Relaxed structures from a DFT study of the intrinsic stacking fault on (111) in a random zinc-blende InP0.25As0.75 alloy

They can include metastable forms and reference structures, such as a clean host or a free molecule. Learned potentials proposed many of the starting structures, and made any amorphous part.

The alloy (54 As, 72 In and 18 P atoms), relaxed in r2SCAN:
144
Lattice="12.8527 -7.4205 0 0 14.841 0 -2.1421 1.2368 21.0077" pbc="T T T"
In 2.211 -1.204 0.431
In 10.689 -1.218 0.441
In 0.004 2.468 0.435
In 4.357 2.457 0.417
In 8.571 2.54 0.415
In -0.046 9.931 0.443
In 4.269 9.875 0.432
In 6.385 -1.192 0.458
In 6.42 6.11 0.502
In 10.725 6.124 0.478
In 2.135 6.187 0.453
In 8.555 9.878 0.508
As 2.155 -1.228 3.081
As 6.436 -1.229 3.107
As 10.692 -1.242 3.088
As -0.029 2.446 3.076
As 4.316 2.469 3.079
As 8.565 2.518 3.076
As 2.147 6.183 3.092
P 6.446 6.173 3.082
P 10.683 6.183 3.063
As -0.012 9.917 3.087
As 4.304 9.874 3.075
P 8.559 9.859 3.085
In 6.472 -3.737 3.932
In 10.651 -3.748 3.926
In 2.136 3.685 3.935
In 4.343 7.383 3.931
In 8.563 7.408 3.885
In -0.057 14.788 3.923
In 4.291 -0.003 4.039
In 8.576 0.04 4.004
In 6.429 3.77 3.994
In 10.706 3.777 3.96
In -0.011 7.428 3.971
In 2.159 11.13 3.965
As 8.556 7.401 6.537
As 6.424 -3.672 6.576
As 10.693 -3.701 6.564
P 4.319 0.002 6.61
P 8.551 0.033 6.579
As 2.172 3.682 6.571
P 6.427 3.69 6.565
As 10.693 3.707 6.602
As -0.029 7.435 6.608
As 4.301 7.402 6.568
As 2.149 11.155 6.606
As 0.009 14.816 6.567
In 8.566 -2.397 7.428
In 2.194 1.189 7.429
In 6.434 1.249 7.399
In 0.016 4.933 7.436
In 4.341 4.91 7.433
In 8.508 4.915 7.441
In 10.706 8.648 7.436
In 6.433 8.679 7.445
In 4.287 -2.419 7.503
In 10.64 1.223 7.495
In 2.153 8.658 7.459
In -0.014 12.358 7.529
As 6.45 1.231 10.049
As 8.565 -2.44 10.066
As 2.153 1.183 10.07
P 10.693 1.258 10.074
As 4.294 4.944 10.071
As 8.579 4.924 10.083
As -0.003 4.963 10.074
As 10.726 8.633 10.071
As 2.132 8.693 10.097
As 6.415 8.679 10.082
P 0.017 12.346 10.099
P 4.26 12.363 10.087
In 8.585 -4.936 10.932
In 6.361 -1.258 10.919
In 10.712 -1.162 10.934
In 0.019 2.471 10.94
In 4.294 2.457 10.941
In 10.765 6.138 10.933
In -0.066 9.91 10.921
In 8.604 2.443 10.997
In 2.149 6.203 10.959
In 6.437 6.192 10.965
In 4.28 9.949 10.99
In 2.139 13.534 10.966
P 2.143 13.571 13.542
As 6.394 -1.239 13.558
As 10.706 -1.203 13.572
As 0.02 2.463 13.578
As 4.3 2.459 13.577
P 8.575 2.476 13.577
As 2.154 6.211 13.603
As 6.418 6.193 13.597
As 10.73 6.153 13.577
As -0.02 9.909 13.572
P 4.269 9.904 13.571
As 8.551 9.899 13.568
In 10.707 -3.701 14.433
In 4.216 -0.036 14.42
In 8.54 0.047 14.419
In 6.475 3.689 14.439
In 8.588 7.416 14.448
In 2.171 11.147 14.4
In 6.368 11.11 14.425
In 0.06 14.798 14.423
In 2.167 3.721 14.468
In 10.661 3.679 14.498
In 0.001 7.439 14.499
In 4.289 7.485 14.491
As 2.131 11.098 17.041
As 10.72 -3.691 17.068
As 4.262 -0.006 17.063
As 8.585 0.02 17.055
As 2.158 3.737 17.108
As 6.447 3.738 17.084
P 10.7 3.694 17.074
P 0.008 7.443 17.069
P 4.278 7.426 17.071
As 8.559 7.397 17.089
As 6.402 11.101 17.064
As 0.015 14.828 17.064
In 10.711 -6.183 17.939
In 8.548 -2.474 17.934
In 6.419 1.245 17.935
In 10.762 1.262 17.912
In 0.001 5.02 17.931
In 2.149 8.599 17.909
In -0.043 12.325 17.907
In 2.141 1.246 18.014
In 8.627 4.915 18.003
In 4.303 5.015 17.981
In 6.376 8.617 17.965
In 4.264 12.356 17.961
As 4.278 -2.457 20.604
As 8.548 -2.476 20.583
P 2.159 1.26 20.589
As 6.4 1.275 20.576
As 10.704 1.258 20.56
As 0.031 4.939 20.577
P 8.564 4.95 20.586
P 4.302 4.952 20.572
As 2.161 8.622 20.562
As 6.419 8.618 20.619
As 10.721 8.633 20.584
As -0.014 12.379 20.556

The alloy (54 As, 72 In and 18 P atoms), relaxed in r2SCAN:
144
Lattice="12.8527 -7.4205 0 0 14.841 0 0 -2.4735 21.008" pbc="T T T"
In 2.199 -1.21 0.419
In 0 2.48 0.445
In 4.349 2.46 0.395
In 6.421 6.116 0.433
In 4.276 9.876 0.442
In 8.562 -4.956 0.468
In 6.386 -1.208 0.456
In 10.694 -1.223 0.456
In 8.572 2.529 0.463
In 12.806 2.504 0.503
In 10.722 6.126 0.478
In 2.142 6.192 0.454
As 12.837 -4.954 3.09
As 8.585 -4.947 3.116
As 2.125 -1.261 3.064
As 6.439 -1.236 3.106
As 10.706 -1.203 3.105
As 4.306 2.469 3.05
P 8.592 2.49 3.055
P 12.813 2.49 3.081
P 10.706 6.144 3.063
As 2.137 6.204 3.095
As 6.447 6.161 3.076
As 4.279 9.892 3.09
In 12.798 -7.464 3.912
In 6.486 3.672 3.93
In 10.697 3.71 3.903
In 8.622 7.384 3.928
In 2.081 11.086 3.931
In 6.426 -3.722 4.027
In 10.722 -3.682 4.021
In 4.27 -0.011 3.953
In 8.566 0.079 3.971
In 12.85 0.071 3.953
In 2.148 3.708 3.955
In 4.303 7.413 3.977
P 8.567 -0.013 6.549
As 10.695 3.693 6.55
As 12.835 -7.414 6.553
P 6.46 -3.711 6.601
P 10.695 -3.682 6.591
As 4.309 -0.022 6.585
As 12.837 -0.001 6.598
As 2.119 3.72 6.596
As 6.442 3.69 6.567
As 4.295 7.442 6.615
As 8.567 7.453 6.572
As 2.149 11.109 6.573
In 10.709 -6.114 7.429
In 4.339 -2.52 7.427
In 8.573 -2.456 7.387
In 2.151 1.225 7.442
In 6.485 1.201 7.436
In 10.649 1.203 7.437
In 12.847 4.941 7.441
In 12.789 -2.487 7.487
In 4.294 4.944 7.462
In 8.569 4.969 7.452
In 2.129 8.649 7.529
In 6.433 8.711 7.503
As 8.589 -2.472 10.04
As 10.705 -6.149 10.067
As 4.296 -2.522 10.069
P 12.835 -2.449 10.068
As 6.434 1.238 10.073
As 10.719 1.217 10.08
As 2.134 1.256 10.079
As 4.271 4.986 10.099
As 8.553 4.972 10.087
P 2.158 8.64 10.099
P 6.402 8.657 10.087
As 0.013 12.348 10.075
In 8.502 -4.962 10.915
In 12.849 -4.868 10.934
In 2.161 -1.237 10.942
In 6.436 -1.249 10.943
In 2.073 6.203 10.921
In 10.724 6.196 10.937
In 0.053 9.851 10.932
In 10.745 -1.265 10.991
In 4.288 2.495 10.961
In 8.579 2.484 10.967
In 6.418 6.242 10.992
In 4.281 9.828 10.965
P 4.288 9.86 13.542
As 8.54 -4.949 13.554
As 12.847 -4.917 13.571
As 2.167 -1.255 13.58
As 6.446 -1.253 13.578
P 10.72 -1.238 13.572
As 4.296 2.496 13.605
As 8.563 2.478 13.599
As 2.121 6.196 13.571
P 6.411 6.191 13.572
As 10.695 6.181 13.572
As 0.024 9.857 13.576
In 6.362 -3.748 14.421
In 10.684 -3.663 14.421
In 0 0.005 14.427
In 8.623 -0.026 14.44
In 4.311 7.436 14.395
In 8.512 7.399 14.419
In 2.204 11.081 14.43
In 4.311 0.007 14.471
In 12.803 -0.035 14.502
In 2.141 3.726 14.497
In 10.735 3.696 14.451
In 6.431 3.771 14.492
As 4.265 7.393 17.035
As 6.406 -3.711 17.064
As 10.727 -3.681 17.058
As 0.011 0.02 17.06
As 4.299 0.026 17.111
As 8.596 0.024 17.085
P 12.838 -0.016 17.08
P 2.144 3.737 17.067
P 6.419 3.712 17.071
As 10.706 3.676 17.091
As 8.545 7.397 17.056
As 2.154 11.113 17.073
In 10.695 -6.177 17.921
In 8.561 -2.463 17.949
In 2.14 1.314 17.927
In 4.287 4.894 17.894
In 8.525 4.908 17.945
In 0.051 4.978 17.925
In 12.849 4.952 17.941
In 2.093 8.61 17.921
In 6.401 8.646 17.947
In 4.282 -2.468 18.018
In 10.77 1.197 18.028
In 6.452 1.295 17.978
As 4.296 4.922 20.544
As 10.699 -6.177 20.567
P 4.299 -2.458 20.592
As 8.545 -2.437 20.593
As 12.846 -2.446 20.577
As 2.166 1.236 20.571
P 6.455 1.226 20.568
P 10.708 1.228 20.617
As 8.573 4.913 20.592
As 2.119 8.654 20.573
As 6.416 8.669 20.587
As 0.005 12.354 20.586

The alloy (54 As, 72 In and 18 P atoms), relaxed in r2SCAN:
144
Lattice="12.8527 -7.4205 0 0 14.841 0 2.1421 1.2368 21.0084" pbc="T T T"
In 6.389 -1.2 0.442
In 4.348 2.457 0.391
In 8.576 2.532 0.416
In 6.414 6.112 0.436
In 4.269 9.877 0.436
In 8.56 9.876 0.443
In 12.855 -4.947 0.502
In 2.2 -1.208 0.485
In 10.698 -1.216 0.458
In 12.801 2.508 0.462
In 10.725 6.119 0.482
In 2.131 6.196 0.458
As 4.269 2.446 3.044
P 12.848 -4.976 3.08
As 6.421 -1.228 3.09
As 10.727 -1.23 3.108
As 8.589 2.485 3.078
As 12.841 2.512 3.109
As 2.123 6.18 3.1
As 6.431 6.17 3.08
P 10.739 6.175 3.069
As 4.278 9.905 3.082
As 8.594 9.877 3.084
P 2.126 13.619 3.068
In 10.764 -3.735 3.938
In 4.228 -0.037 3.943
In 2.096 3.668 3.914
In 8.629 7.376 3.915
In 12.851 7.414 3.881
In 2.145 11.201 3.943
In 8.572 0.002 4.015
In 12.859 0.033 4.024
In 6.413 3.685 3.952
In 10.705 3.779 3.998
In 4.28 7.42 3.973
In 6.441 11.127 3.965
As 12.841 7.402 6.534
As 10.71 -3.673 6.58
As 4.293 -0.019 6.582
P 8.603 0.003 6.593
P 12.836 0.03 6.594
As 2.13 3.717 6.555
As 6.454 3.683 6.584
P 10.708 3.693 6.568
As 4.26 7.433 6.61
As 8.585 7.4 6.556
As 2.127 11.13 6.59
As 6.435 11.155 6.606
In 12.855 -2.403 7.43
In 2.134 1.23 7.441
In 6.484 1.189 7.433
In 10.714 1.249 7.397
In 4.298 4.933 7.442
In 8.624 4.914 7.438
In 12.795 4.916 7.435
In 10.714 8.676 7.442
In 8.572 -2.416 7.498
In 2.075 8.647 7.492
In 6.441 8.657 7.458
In 4.27 12.358 7.527
As 10.728 1.233 10.048
P 8.54 -2.476 10.083
As 12.846 -2.442 10.067
As 2.151 1.213 10.075
As 6.436 1.183 10.073
As 8.574 4.946 10.074
As 12.86 4.924 10.078
As 4.276 4.962 10.079
P 2.122 8.679 10.071
As 6.414 8.693 10.097
As 10.693 8.678 10.08
P 4.298 12.346 10.097
In 12.863 -4.938 10.935
In 10.641 -1.257 10.917
In 4.3 2.469 10.941
In 8.575 2.459 10.945
In 2.139 6.259 10.934
In 4.215 9.909 10.919
In 2.194 13.557 10.93
In 6.42 -1.307 10.966
In 12.886 2.444 10.993
In 6.429 6.203 10.962
In 10.72 6.193 10.966
In 8.561 9.95 10.989
P 6.43 -1.268 13.543
As 12.838 -4.943 13.57
As 10.681 -1.237 13.556
As 4.309 2.46 13.578
As 8.588 2.463 13.58
P 12.865 2.476 13.574
As 2.14 6.215 13.572
As 6.441 6.209 13.605
As 10.71 6.195 13.599
As 4.267 9.907 13.57
P 8.557 9.906 13.571
As 2.168 13.571 13.574
In 10.657 -3.728 14.426
In 4.345 -0.045 14.427
In 8.502 -0.033 14.421
In 12.827 0.047 14.417
In 2.143 3.716 14.43
In 10.766 3.688 14.437
In 12.883 7.415 14.449
In 6.455 11.148 14.396
In 6.451 3.719 14.476
In 4.286 7.437 14.498
In 8.576 7.485 14.488
In 2.098 11.099 14.5
As 6.404 11.101 17.036
As 10.691 -3.735 17.065
As 4.292 -0.013 17.071
As 8.542 -0.001 17.064
As 12.87 0.02 17.053
As 2.153 3.724 17.065
As 6.433 3.733 17.116
As 10.735 3.734 17.08
P 4.286 7.44 17.068
P 8.558 7.424 17.067
As 12.855 7.396 17.089
P 2.133 11.116 17.077
In 8.541 -2.486 17.945
In 12.845 -2.471 17.936
In 10.705 1.241 17.935
In 4.275 5.021 17.941
In 6.426 8.603 17.896
In 10.666 8.612 17.943
In 2.192 8.685 17.913
In 4.237 12.33 17.923
In 2.145 1.242 17.964
In 6.417 1.239 18.026
In 12.912 4.914 18.005
In 8.587 5.006 17.969
As 6.432 8.631 20.546
As 8.554 -2.46 20.583
As 12.854 -2.47 20.586
As 2.155 1.224 20.616
P 6.43 1.246 20.602
As 10.692 1.268 20.577
As 4.298 4.943 20.587
P 8.589 4.938 20.557
P 12.85 4.947 20.589
As 10.714 8.61 20.59
As 2.134 8.684 20.562
As 4.263 12.383 20.576

The alloy (54 As, 72 In and 18 P atoms), relaxed in r2SCAN:
144
Lattice="12.8527 -7.4205 0 0 14.841 0 0 -2.4735 21.0082" pbc="T T T"
In 4.271 -2.412 0.425
In 2.185 1.215 0.406
In 6.387 1.277 0.391
In 10.703 1.282 0.419
In 0.009 4.947 0.439
In 4.355 4.927 0.419
In 2.153 8.653 0.426
In 6.421 8.662 0.435
In 10.711 -6.186 0.501
In 8.564 -2.459 0.474
In 8.571 4.884 0.456
In 12.794 4.911 0.481
As 6.44 1.26 3.046
P 8.6 4.956 3.042
P 10.707 -6.204 3.083
As 4.268 -2.474 3.076
As 8.574 -2.494 3.124
As 12.837 -2.494 3.083
As 2.126 1.225 3.051
As 10.709 1.261 3.069
As 4.316 4.952 3.066
P 12.814 4.953 3.061
As 2.133 8.667 3.068
As 6.445 8.655 3.078
In 12.807 -7.451 3.89
In 4.289 0.015 3.945
In 2.155 3.707 3.949
In 6.503 3.751 3.927
In 10.703 3.762 3.919
In 8.61 7.389 3.901
In 2.069 11.165 3.925
In 10.717 -3.787 3.998
In 6.412 -3.721 4.021
In 8.573 0.006 3.986
In 12.846 -0.006 3.963
In 4.287 7.435 3.966
As 12.844 -7.412 6.543
P 6.454 -3.715 6.603
P 10.695 -3.707 6.579
As 4.321 -0.019 6.583
P 8.569 -0.032 6.566
As 12.831 -0.02 6.61
As 2.121 3.721 6.598
As 6.448 3.707 6.571
As 10.696 3.703 6.569
As 4.285 7.446 6.612
As 8.562 7.454 6.559
As 2.147 11.122 6.575
In 10.71 -6.131 7.429
In 4.339 -2.516 7.431
In 8.576 -2.477 7.388
In 2.159 1.225 7.438
In 6.493 1.209 7.429
In 10.648 1.201 7.434
In 12.782 -2.508 7.492
In 4.293 4.949 7.463
In 8.572 4.98 7.466
In 12.85 4.951 7.451
In 2.12 8.653 7.52
In 6.428 8.708 7.499
As 8.592 -2.484 10.041
As 10.705 -6.159 10.066
As 4.297 -2.523 10.072
P 12.832 -2.46 10.072
As 6.438 1.239 10.067
As 10.719 1.212 10.079
As 2.137 1.252 10.076
As 4.27 4.985 10.1
As 8.553 4.973 10.099
P 2.155 8.639 10.092
P 6.399 8.653 10.084
As 0.015 12.349 10.084
In 8.502 -4.971 10.916
In 12.85 -4.878 10.935
In 2.163 -1.237 10.948
In 6.441 -1.25 10.936
In 2.069 6.202 10.915
In 10.726 6.194 10.947
In 0.051 9.849 10.932
In 10.744 -1.27 10.993
In 4.291 2.494 10.957
In 8.581 2.482 10.969
In 6.416 6.242 10.997
In 4.278 9.826 10.962
P 4.284 9.866 13.539
As 8.537 -4.948 13.554
As 12.849 -4.917 13.572
As 2.168 -1.246 13.585
As 6.448 -1.247 13.572
P 10.72 -1.236 13.575
As 4.301 2.501 13.6
As 8.565 2.482 13.601
As 2.121 6.202 13.566
P 6.409 6.198 13.577
As 10.696 6.188 13.581
As 0.022 9.862 13.576
In 6.359 -3.742 14.415
In 10.684 -3.666 14.418
In 0.001 0.007 14.44
In 8.622 -0.024 14.443
In 4.308 7.443 14.398
In 8.511 7.402 14.427
In 2.2 11.088 14.429
In 4.315 0.012 14.471
In 12.803 -0.031 14.5
In 2.144 3.73 14.489
In 10.735 3.702 14.453
In 6.434 3.776 14.491
As 4.261 7.398 17.039
As 6.4 -3.711 17.058
As 10.729 -3.699 17.055
As 0.014 0.014 17.076
As 4.305 0.027 17.11
As 8.592 0.017 17.089
P 12.838 -0.02 17.078
P 2.152 3.733 17.059
P 6.421 3.714 17.071
As 10.704 3.676 17.093
As 8.544 7.393 17.065
As 2.148 11.117 17.073
In 10.695 -6.19 17.934
In 8.564 -2.479 17.933
In 2.148 1.313 17.922
In 4.29 4.898 17.887
In 0.055 4.966 17.903
In 2.087 8.618 17.918
In 6.4 8.65 17.942
In 4.276 -2.464 18.011
In 10.767 1.195 18.012
In 6.453 1.3 17.977
In 8.524 4.906 17.951
In 12.844 4.946 17.953
As 12.848 -2.462 20.543
As 4.295 4.931 20.528
As 10.702 -6.188 20.578
P 4.295 -2.455 20.577
As 8.551 -2.455 20.567
As 2.173 1.243 20.558
P 6.455 1.242 20.56
P 10.701 1.235 20.59
As 8.572 4.913 20.594
As 2.119 8.672 20.564
As 6.413 8.679 20.574
As -0.001 12.347 20.594

The alloy (54 As, 72 In and 18 P atoms), relaxed in r2SCAN:
144
Lattice="12.8527 -7.4205 0 0 14.841 0 2.1421 1.2368 21.0081" pbc="T T T"
In 8.561 -2.451 0.444
In 12.865 -2.465 0.444
In 4.261 -2.409 0.408
In 2.182 1.211 0.407
In 6.387 1.272 0.399
In 10.707 1.283 0.443
In 4.359 4.924 0.414
In 2.149 8.652 0.437
In 6.42 8.656 0.432
In 8.578 4.876 0.465
In 12.79 4.907 0.495
In 10.712 8.649 0.484
As 8.57 -2.48 3.087
As 12.842 -2.479 3.09
As 2.124 1.216 3.053
As 6.441 1.248 3.057
As 10.711 1.263 3.1
As 4.325 4.949 3.059
P 8.611 4.943 3.052
P 12.807 4.948 3.078
As 6.445 8.649 3.074
P 10.709 8.63 3.063
As 2.127 8.67 3.082
As 4.251 12.374 3.055
In 10.703 -3.786 3.938
In 2.162 3.703 3.929
In 6.507 3.742 3.927
In 8.617 7.382 3.887
In 12.802 7.389 3.897
In 2.071 11.171 3.939
In 4.286 0.008 3.956
In 8.575 -0.004 4.009
In 12.849 0.002 4.013
In 10.707 3.759 3.972
In 4.284 7.431 3.963
In 6.406 11.137 3.958
As 8.582 7.402 6.542
As 10.698 -3.683 6.585
As 4.308 -0.011 6.597
P 8.603 -0.002 6.595
P 12.833 0.021 6.591
As 2.145 3.725 6.572
As 6.475 3.694 6.57
P 10.71 3.689 6.556
As 4.255 7.433 6.607
As 12.835 7.401 6.554
As 2.113 11.122 6.593
As 6.423 11.156 6.606
In 12.851 -2.411 7.424
In 2.139 1.233 7.438
In 6.497 1.202 7.436
In 10.714 1.247 7.391
In 4.317 4.937 7.447
In 8.637 4.921 7.437
In 12.787 4.912 7.444
In 8.563 -2.419 7.501
In 2.069 8.64 7.494
In 6.438 8.657 7.452
In 10.705 8.671 7.453
In 4.26 12.358 7.522
As 10.731 1.232 10.043
P 8.539 -2.475 10.085
As 12.846 -2.444 10.063
As 2.155 1.215 10.074
As 6.443 1.192 10.075
As 12.86 4.922 10.086
As 4.287 4.964 10.082
As 8.582 4.95 10.074
P 2.122 8.677 10.073
As 6.415 8.696 10.091
As 10.692 8.679 10.09
P 4.295 12.347 10.093
In 12.865 -4.938 10.936
In 10.642 -1.258 10.914
In 4.303 2.471 10.944
In 8.583 2.463 10.946
In 2.141 6.255 10.93
In 4.215 9.91 10.916
In 2.193 13.559 10.932
In 6.418 -1.303 10.962
In 12.886 2.441 10.997
In 6.437 6.208 10.962
In 10.723 6.194 10.974
In 8.559 9.952 10.993
P 6.425 -1.268 13.539
As 12.835 -4.948 13.572
As 10.677 -1.242 13.553
As 4.307 2.459 13.581
As 8.588 2.461 13.58
P 12.86 2.47 13.577
As 2.136 6.209 13.569
As 6.44 6.211 13.604
As 10.704 6.19 13.605
As 4.262 9.907 13.567
P 8.55 9.905 13.575
As 2.162 13.569 13.576
In 10.653 -3.732 14.425
In 4.342 -0.046 14.429
In 8.5 -0.036 14.417
In 12.825 0.04 14.418
In 2.14 3.713 14.435
In 10.763 3.686 14.445
In 6.449 11.15 14.396
In 6.453 3.721 14.47
In 4.282 7.436 14.492
In 12.876 7.41 14.454
In 8.574 7.485 14.494
In 2.092 11.097 14.498
As 6.403 11.111 17.037
As 10.69 -3.735 17.064
As 4.296 -0.011 17.072
As 8.547 0.003 17.06
As 12.874 0.014 17.055
As 2.159 3.725 17.071
As 6.448 3.743 17.11
As 10.738 3.735 17.089
P 4.293 7.445 17.062
P 8.563 7.428 17.074
As 12.849 7.389 17.094
P 2.129 11.114 17.076
In 8.544 -2.48 17.939
In 12.843 -2.478 17.933
In 10.711 1.24 17.93
In 4.289 5.025 17.925
In 6.43 8.612 17.888
In 2.196 8.682 17.905
In 4.229 12.33 17.918
In 2.138 1.235 17.951
In 6.422 1.252 18.007
In 12.913 4.908 18.016
In 8.597 5.013 17.979
In 10.667 8.617 17.95
As 6.431 8.641 20.53
As 2.134 8.673 20.547
As 8.55 -2.456 20.57
As 12.85 -2.477 20.576
As 2.144 1.209 20.592
P 6.437 1.258 20.572
As 10.698 1.267 20.564
P 8.601 4.947 20.564
P 12.846 4.941 20.596
As 4.313 4.951 20.562
As 10.712 8.614 20.592
As 4.253 12.378 20.564

The alloy (54 As, 72 In and 18 P atoms), relaxed in r2SCAN:
144
Lattice="12.8527 -7.4205 0 0 14.841 0 -2.1421 1.2368 21.0076" pbc="T T T"
In 4.262 -2.399 0.419
In 2.19 1.206 0.421
In 6.381 1.277 0.422
In 10.703 1.283 0.415
In 0.017 4.949 0.43
In 4.364 4.92 0.421
In 2.153 8.658 0.434
In 6.424 8.657 0.426
In 8.564 -2.45 0.451
In 8.568 4.875 0.472
In 12.792 4.909 0.479
In 10.713 8.644 0.487
As 8.575 -2.477 3.094
As 4.249 -2.449 3.068
As 2.136 1.205 3.071
As 6.426 1.256 3.087
As 10.704 1.266 3.063
As -0.004 4.931 3.071
As 4.332 4.94 3.067
P 8.594 4.938 3.063
P 10.71 8.617 3.065
As 2.131 8.678 3.077
As 6.451 8.651 3.066
P -0.044 12.369 3.059
In 10.712 -3.795 3.925
In 2.164 3.697 3.929
In 10.709 3.758 3.935
In 4.289 7.429 3.942
In 8.614 7.378 3.896
In 6.4 11.138 3.947
In 2.066 11.181 3.938
In -0.046 14.799 3.9
In 4.288 0.008 4.031
In 8.579 0.01 3.998
In 6.503 3.743 3.99
In -0.017 7.422 3.958
As 6.406 -3.666 6.593
As 10.706 -3.712 6.569
P 4.322 0.002 6.61
P 8.553 0.024 6.58
As 2.18 3.687 6.572
P 6.445 3.686 6.569
As 10.694 3.702 6.59
As -0.032 7.43 6.605
As 4.287 7.411 6.581
As 8.562 7.396 6.553
As 2.132 11.166 6.591
As 0.013 14.819 6.557
In 8.569 -2.407 7.42
In 2.197 1.193 7.425
In 6.439 1.245 7.4
In 0.023 4.932 7.443
In 4.352 4.912 7.425
In 10.714 8.641 7.447
In 6.429 8.679 7.442
In 4.269 -2.415 7.509
In 10.639 1.22 7.492
In 8.519 4.911 7.452
In 2.138 8.671 7.459
In -0.023 12.364 7.527
As 6.449 1.23 10.05
As 8.564 -2.443 10.06
As 2.152 1.187 10.067
P 10.69 1.258 10.071
As 4.297 4.947 10.064
As 8.58 4.922 10.092
As -0.003 4.964 10.079
As 10.727 8.633 10.08
As 2.125 8.702 10.097
As 6.412 8.681 10.082
P 0.01 12.35 10.097
P 4.25 12.366 10.091
In 8.583 -4.937 10.934
In 6.359 -1.261 10.915
In 10.708 -1.164 10.932
In 0.021 2.473 10.945
In 4.294 2.46 10.938
In 10.763 6.139 10.941
In -0.073 9.914 10.922
In 8.603 2.44 11.001
In 2.152 6.208 10.952
In 6.438 6.194 10.966
In 4.277 9.95 10.991
In 2.132 13.539 10.967
P 2.144 13.573 13.543
As 6.398 -1.243 13.554
As 10.708 -1.209 13.57
As 0.028 2.46 13.582
As 4.307 2.459 13.573
P 8.58 2.47 13.581
As 10.736 6.149 13.582
As 2.161 6.21 13.597
As 6.424 6.191 13.598
As -0.02 9.908 13.571
P 4.27 9.903 13.573
As 8.556 9.895 13.571
In 10.712 -3.706 14.435
In 4.22 -0.036 14.415
In 8.543 0.04 14.422
In 6.481 3.686 14.44
In 2.169 11.149 14.396
In 6.372 11.108 14.427
In 0.062 14.797 14.432
In 2.174 3.722 14.467
In 10.663 3.677 14.503
In 0.004 7.435 14.491
In 8.595 7.412 14.451
In 4.293 7.483 14.492
As 2.117 11.108 17.037
As 10.722 -3.693 17.071
As 4.256 0.003 17.058
As 8.583 0.016 17.06
As 2.161 3.743 17.107
As 6.449 3.735 17.084
P 10.694 3.695 17.08
P 0.007 7.442 17.061
P 4.275 7.425 17.073
As 8.562 7.393 17.09
As 6.398 11.105 17.066
As 0.009 14.832 17.075
In 8.552 -2.479 17.933
In 6.417 1.242 17.931
In 10.764 1.26 17.903
In 0.004 5.022 17.926
In 2.144 8.609 17.89
In 6.38 8.615 17.949
In -0.056 12.331 17.916
In 4.254 12.363 17.943
In 10.704 -6.181 17.95
In 2.136 1.254 18.008
In 8.623 4.913 18.011
In 4.31 5.011 17.979
As 10.709 1.251 20.542
As 2.149 8.637 20.532
As 4.265 -2.452 20.575
As 8.563 -2.481 20.576
P 2.158 1.262 20.574
As 6.402 1.267 20.566
As 0.037 4.944 20.564
P 4.317 4.944 20.564
P 8.556 4.948 20.59
As 6.429 8.611 20.591
As 10.718 8.634 20.591
As -0.024 12.382 20.561
